Relaxed crystal structures

Mg5Mo2O8 (I4/mmm), relaxed in r2SCAN+U:
{"group": "I4/mmm", "cell": {"a": 5.986, "c": 8.683}, "sites": [["Mg", "2b", 0, 0, 0.5], ["Mg", "8f", 0.25, 0.25, 0.25], ["Mo", "4c", 0, 0.5, 0], ["O", "8h", 0.2591, 0.2591, 0], ["O", "4e", 0, 0, 0.266], ["O", "4d", 0, 0.5, 0.25]]}
